Relaxed surfaces of Sc2WRe5N12 (Amm2)

Miller indices refer to the conventional cell with roughly a = 10.9 Å, b = 8.5 Å, c = 4.9 Å. A slab's termination, or an adsorbate's site, needn't be the most stable one. Unless it was free, the lattice is the bulk crystal's, which may come from another functional.

A (100) slab with N12Re6Sc2 beyond the crystal's formula (N36Re16Sc6W2), relaxed in r2SCAN:
60
Lattice="4.8894 0 0 -0.0117 8.4754 0 0 0 31.513" pbc="T T F"
Sc 0.031 0.004 7.851
N 1.637 0.004 9.015
N 4.087 1.402 8.99
N 1.611 2.823 9.028
N 4.045 4.242 9.013
N 1.607 5.661 9.028
N 4.079 7.081 8.99
Re 3.246 2.839 10.217
Re 0.787 4.242 10.237
Re 3.242 5.644 10.217
Re 3.248 0.004 10.279
Re 0.829 1.449 10.289
Re 0.822 7.033 10.289
N 1.615 0.004 11.516
N 4.073 1.411 11.492
N 1.64 2.86 11.5
N 4.029 4.242 11.481
N 1.636 5.623 11.5
N 4.065 7.072 11.492
Sc 4.88 0.002 13.081
Sc 2.445 4.24 13.067
N 0.811 1.386 14.515
N 3.238 2.854 14.517
N 0.831 4.223 14.516
N 3.253 5.624 14.517
N 0.785 7.092 14.515
N 3.265 8.461 14.516
Re 1.653 0 15.757
W 4.059 1.432 15.757
Re 1.611 2.802 15.757
Re 4.096 4.238 15.757
W 1.611 5.668 15.757
Re 4.049 7.039 15.757
N 0.811 1.386 16.998
N 3.238 2.854 16.997
N 0.831 4.223 16.997
N 3.253 5.624 16.996
N 0.785 7.092 16.998
N 3.265 8.461 16.997
Sc 4.88 0.002 18.432
Sc 2.445 4.24 18.446
N 1.615 0.004 19.997
N 4.073 1.411 20.021
N 1.64 2.86 20.013
N 4.029 4.242 20.032
N 1.636 5.623 20.013
N 4.065 7.072 20.021
Re 3.248 0.004 21.234
Re 0.829 1.449 21.224
Re 0.822 7.033 21.224
Re 3.246 2.839 21.296
Re 0.787 4.242 21.277
Re 3.242 5.644 21.296
N 1.637 0.004 22.498
N 4.087 1.402 22.523
N 1.611 2.823 22.485
N 4.045 4.242 22.5
N 1.607 5.661 22.485
N 4.079 7.081 22.523
Sc 0.031 0.004 23.662

A (100) slab with N10Re6Sc2 beyond the crystal's formula (N34Re16Sc6W2), relaxed in r2SCAN:
58
Lattice="4.8894 0 0 -0.0117 8.4754 0 0 0 31.513" pbc="T T F"
Sc 0.01 0.004 7.829
N 1.616 0.004 8.995
N 4.075 1.43 8.968
N 1.604 2.859 9.031
N 1.599 5.624 9.031
N 4.066 7.053 8.968
Re 3.239 2.831 10.205
Re 0.795 4.241 10.213
Re 3.235 5.652 10.206
Re 3.233 0.004 10.252
Re 0.805 1.453 10.273
Re 0.797 7.029 10.272
N 4.031 4.242 11.432
N 1.597 0.003 11.49
N 4.057 1.413 11.485
N 1.637 2.871 11.499
N 1.633 5.612 11.499
N 4.049 7.071 11.485
Sc 0.006 0.002 13.109
Sc 2.485 4.24 13.093
N 0.834 1.387 14.51
N 3.266 2.85 14.512
N 0.859 4.224 14.51
N 3.279 5.626 14.512
N 0.81 7.089 14.51
N 3.285 8.461 14.512
W 4.083 1.429 15.757
Re 1.637 2.803 15.757
Re 4.121 4.236 15.757
W 1.636 5.665 15.757
Re 4.074 7.04 15.757
Re 1.662 8.474 15.757
N 0.834 1.387 17.003
N 3.266 2.85 17.001
N 0.859 4.224 17.003
N 3.279 5.626 17.001
N 0.81 7.089 17.003
N 3.285 8.461 17.001
Sc 0.006 0.002 18.404
Sc 2.485 4.24 18.42
N 1.597 0.003 20.023
N 4.057 1.413 20.028
N 1.637 2.871 20.014
N 1.633 5.612 20.014
N 4.049 7.071 20.028
N 4.031 4.242 20.081
Re 0.805 1.453 21.24
Re 0.797 7.029 21.241
Re 3.233 0.004 21.261
Re 3.239 2.831 21.308
Re 0.795 4.241 21.3
Re 3.235 5.652 21.307
N 1.616 0.004 22.518
N 4.075 1.43 22.545
N 1.604 2.859 22.482
N 1.599 5.624 22.482
N 4.066 7.053 22.545
Sc 0.01 0.004 23.684

A (100) slab with N4Re3 beyond the crystal's formula (N16Re8Sc2W), relaxed in r2SCAN:
27
Lattice="4.8894 0 0 -2.4388 4.2377 0 0 0 28.3721" pbc="T T F"
N 1.648 2.803 7.532
N -0.805 4.21 7.532
Re 0.855 1.393 8.686
Re 3.267 2.81 8.687
Re 0.811 4.19 8.686
N 4.092 1.376 9.87
N 1.653 2.819 9.976
N -0.822 4.214 9.976
Sc 4.864 0.04 11.471
N 3.257 0.058 12.949
N 0.771 1.424 12.949
N -1.651 2.895 12.951
Re 1.632 0.042 14.186
Re 4.035 1.479 14.186
W 1.595 2.848 14.186
N 3.257 0.058 15.423
N 0.771 1.424 15.423
N -1.651 2.895 15.421
Sc 4.864 0.04 16.901
N 1.653 2.819 18.396
N -0.822 4.214 18.396
N 4.092 1.376 18.502
Re 0.855 1.393 19.686
Re 3.267 2.81 19.685
Re 0.811 4.19 19.686
N 1.648 2.803 20.84
N -0.805 4.21 20.84

A (100) slab with N6Re2Sc2W beyond the crystal's formula (N18Re7Sc4W2), relaxed in r2SCAN:
31
Lattice="4.8894 0 0 -2.4388 4.2377 0 0 0 31.2742" pbc="T T F"
Sc 2.449 4.235 7.653
N 3.272 0.008 8.851
N 0.809 1.399 8.851
N -1.625 2.84 8.851
Re 1.652 0.003 10.123
Re -0.822 1.433 10.123
W 1.626 2.811 10.14
N 3.283 0.013 11.375
N 0.801 1.386 11.375
N -1.626 2.852 11.375
Sc 2.45 4.237 12.879
N 4.087 1.39 14.39
N 1.644 2.843 14.389
N -0.834 4.236 14.39
Re 0.823 1.424 15.637
Re 3.27 2.81 15.637
Re 0.804 4.235 15.637
N 4.087 1.39 16.885
N 1.644 2.843 16.885
N -0.834 4.236 16.885
Sc 2.45 4.237 18.395
N 3.283 0.013 19.899
N 0.801 1.386 19.899
N -1.626 2.852 19.899
W 1.626 2.811 21.135
Re 1.652 0.003 21.151
Re -0.822 1.433 21.151
N 3.272 0.008 22.424
N 0.809 1.399 22.423
N -1.625 2.84 22.424
Sc 2.449 4.235 23.621

A (100) slab with N12Re4Sc2W2 beyond the crystal's formula (N36Re14Sc6W4), relaxed in r2SCAN:
60
Lattice="4.8952 0 0 0 8.4653 0 0 0 31.2742" pbc="T T F"
Sc 0.027 0 7.738
N 1.638 0 8.896
N 4.111 1.399 8.874
N 1.639 2.788 8.928
N 4.034 4.233 8.924
N 1.639 5.677 8.928
N 4.111 7.066 8.874
Re 3.255 2.814 10.103
W 0.789 4.233 10.07
Re 3.255 5.651 10.103
W 3.262 0 10.173
Re 0.848 1.439 10.173
Re 0.848 7.027 10.173
N 1.617 0 11.402
N 4.102 1.412 11.376
N 1.653 2.846 11.378
N 4.029 4.233 11.36
N 1.653 5.62 11.378
N 4.102 7.054 11.376
Sc 2.451 4.233 12.824
Sc 4.883 0 12.853
N 3.279 0 14.397
N 0.796 1.39 14.397
N 3.246 2.843 14.398
N 0.835 4.233 14.397
N 3.246 5.622 14.398
N 0.796 7.075 14.397
Re 1.641 0 15.637
Re 4.064 1.426 15.637
Re 1.618 2.809 15.637
Re 4.091 4.233 15.637
Re 1.618 5.656 15.637
Re 4.064 7.039 15.637
N 3.279 0 16.877
N 0.796 1.39 16.877
N 3.246 2.843 16.876
N 0.835 4.233 16.877
N 3.246 5.622 16.876
N 0.796 7.075 16.877
Sc 4.883 0 18.421
Sc 2.451 4.233 18.45
N 1.617 0 19.872
N 4.102 1.412 19.898
N 1.653 2.846 19.897
N 4.029 4.233 19.914
N 1.653 5.62 19.897
N 4.102 7.054 19.898
W 3.262 0 21.101
Re 0.848 1.439 21.101
Re 0.848 7.027 21.101
Re 3.255 2.814 21.171
W 0.789 4.233 21.204
Re 3.255 5.651 21.171
N 1.639 2.788 22.346
N 1.639 5.677 22.346
N 1.638 0 22.378
N 4.111 1.399 22.4
N 4.034 4.233 22.351
N 4.111 7.066 22.4
Sc 0.027 0 23.536
